Relaxed surfaces of GaZr4N4 (P4mm)

Miller indices refer to the conventional cell with roughly a = 6.5 Å, c = 19.9 Å. A slab's termination, or an adsorbate's site, needn't be the most stable one. Unless it was free, the lattice is the bulk crystal's, which may come from another functional.

A (001) slab (7 Ga, 28 N and 28 Zr atoms), relaxed in r2SCAN with the first 40 atoms held:
63
Lattice="6.4472 0 0 0 6.4472 0 0 0 32.9468" pbc="T T F"
Zr 1.619 1.619 11.579
Zr 4.828 1.619 11.579
Zr 1.619 4.828 11.579
Zr 4.828 4.828 11.579
N 0 0 11.685
N 3.224 0 11.657
N 0 3.224 11.657
N 3.224 3.224 11.679
N 1.61 1.61 13.833
N 4.837 1.61 13.833
N 1.61 4.837 13.833
N 4.837 4.837 13.833
Zr 0 0 13.936
Zr 3.224 0 13.923
Zr 0 3.224 13.923
Zr 3.224 3.224 13.943
N 0 0 16.235
N 3.224 0 16.233
Zr 1.612 1.612 16.183
Zr 4.836 1.612 16.183
N 0 3.224 16.233
N 3.224 3.224 16.241
Zr 1.612 4.836 16.183
Zr 4.836 4.836 16.183
Zr 0 0 18.494
Zr 3.224 0 18.518
N 1.612 1.612 18.503
N 4.835 1.612 18.503
Zr 0 3.224 18.518
Zr 3.224 3.224 18.5
N 1.612 4.835 18.503
N 4.835 4.835 18.503
N 0 0 20.766
N 3.224 0 20.778
Zr 1.613 1.613 20.823
Zr 4.834 1.613 20.823
N 0 3.224 20.778
N 3.224 3.224 20.796
Zr 1.613 4.834 20.823
Zr 4.834 4.834 20.823
Ga 3.224 3.224 7.747
Ga 1.375 1.375 8.155
Ga 5.072 1.375 8.155
Ga 1.375 5.072 8.155
Ga 5.072 5.072 8.155
Ga 3.224 0 9.568
Ga 0 3.224 9.568
Zr 0 0 23.085
Zr 3.224 0 23.069
N 1.612 1.612 23.119
N 4.835 1.612 23.119
Zr 0 3.224 23.069
Zr 3.224 3.224 23.09
N 1.612 4.835 23.119
N 4.835 4.835 23.119
Zr 1.612 1.612 25.279
Zr 4.835 1.612 25.279
Zr 1.612 4.835 25.279
Zr 4.835 4.835 25.279
N 3.224 0 25.443
N 0 3.224 25.443
N 0 0 25.455
N 3.224 3.224 25.458

A (001) slab (7 Ga, 28 N and 28 Zr atoms), relaxed in r2SCAN with the first 40 atoms held:
63
Lattice="6.4472 0 0 0 6.4472 0 0 0 32.9997" pbc="T T F"
Zr 1.612 1.612 12.103
Zr 4.836 1.612 12.103
Zr 1.612 4.836 12.103
Zr 4.836 4.836 12.103
N 0 0 12.156
N 3.224 0 12.154
N 0 3.224 12.154
N 3.224 3.224 12.161
Zr 0 0 14.415
Zr 3.224 0 14.438
N 1.612 1.612 14.424
N 4.835 1.612 14.424
Zr 0 3.224 14.438
Zr 3.224 3.224 14.42
N 1.612 4.835 14.424
N 4.835 4.835 14.424
N 0 0 16.686
N 3.224 0 16.698
Zr 1.613 1.613 16.743
Zr 4.834 1.613 16.743
N 0 3.224 16.698
N 3.224 3.224 16.717
Zr 1.613 4.834 16.743
Zr 4.834 4.834 16.743
Zr 0 0 19.001
Zr 3.224 0 18.998
Zr 0 3.224 18.998
Zr 3.224 3.224 19.036
N 1.613 1.613 19.097
N 4.834 1.613 19.097
N 1.613 4.834 19.097
N 4.834 4.834 19.097
N 0 0 21.239
N 3.224 0 21.253
N 0 3.224 21.253
N 3.224 3.224 21.294
Zr 1.584 1.584 21.367
Zr 4.863 1.584 21.367
Zr 1.584 4.863 21.367
Zr 4.863 4.863 21.367
N 0 0 7.485
N 3.224 0 7.475
N 0 3.224 7.475
N 3.224 3.224 7.484
Zr 1.612 1.612 7.65
Zr 4.835 1.612 7.65
Zr 1.612 4.835 7.65
Zr 4.835 4.835 7.65
Zr 3.224 0 9.844
N 1.612 1.612 9.812
N 4.836 1.612 9.812
Zr 0 3.224 9.844
N 1.612 4.836 9.812
N 4.836 4.836 9.812
Zr 0 0 9.858
Zr 3.224 3.224 9.857
Ga 3.224 3.224 23.375
Ga 1.455 1.455 24.395
Ga 4.992 1.455 24.395
Ga 1.455 4.992 24.395
Ga 4.992 4.992 24.395
Ga 3.224 0 25.471
Ga 0 3.224 25.471
